Relaxed crystal structures

LaSiP3 (P1), relaxed in r2SCAN:
{"group": "P1", "cell": {"a": 5.889, "b": 5.776, "c": 12.847, "alpha": 88.36, "beta": 88.4, "gamma": 87.54}, "sites": [["La", "1a", 0, 0.37, 0.19], ["La", "1a", 0.4998, 0.8686, 0.19], ["La", "1a", -0.0367, 0.8314, 0.8161], ["La", "1a", 0.4635, 0.3329, 0.8163], ["Si", "1a", 0.0699, 0.9384, 0.4188], ["Si", "1a", 0.4009, 0.4365, 0.419], ["Si", "1a", 0.8911, 0.4262, 0.5876], ["Si", "1a", 0.5599, 0.9282, 0.5876], ["P", "1a", 0.0409, 0.3275, 0.4317], ["P", "1a", 0.4327, 0.8228, 0.4319], ["P", "1a", 0.9241, 0.8141, 0.5743], ["P", "1a", 0.5325, 0.3188, 0.5749], ["P", "1a", 0.991, 0.8645, 0.2576], ["P", "1a", 0.5006, 0.3609, 0.2574], ["P", "1a", -0.0258, 0.3329, 0.7491], ["P", "1a", 0.4641, 0.8364, 0.7493], ["P", "1a", 0.2721, 0.6534, 0.0107], ["P", "1a", 0.7726, 0.153, 0.0114], ["P", "1a", 0.6878, 0.5537, -0.0043], ["P", "1a", 0.186, 0.0541, -0.0051]]}

AuSi2P3 (Imm2), relaxed in r2SCAN:
{"group": "Imm2", "cell": {"a": 11.243, "b": 3.732, "c": 5.464}, "sites": [["Au", "2a", 0, 0, 0], ["Si", "4c", 0.3348, 0, 0.0049], ["P", "2b", 0, 0.5, 0.2879], ["P", "4c", 0.3247, 0.5, 0.2498]]}

AuSi2P3 (Cc), relaxed in r2SCAN:
{"group": "Cc", "cell": {"a": 6.516, "b": 11.376, "c": 6.522, "beta": 108.69}, "sites": [["Au", "4a", 0, 0.092, 0], ["Si", "4a", 0.0146, 0.4189, -0.003], ["Si", "4a", -0.0094, 0.7495, -0.0046], ["P", "4a", 0.388, 0.0819, 0.1253], ["P", "4a", 0.371, 0.4104, 0.1096], ["P", "4a", 0.3643, 0.7648, 0.122]]}
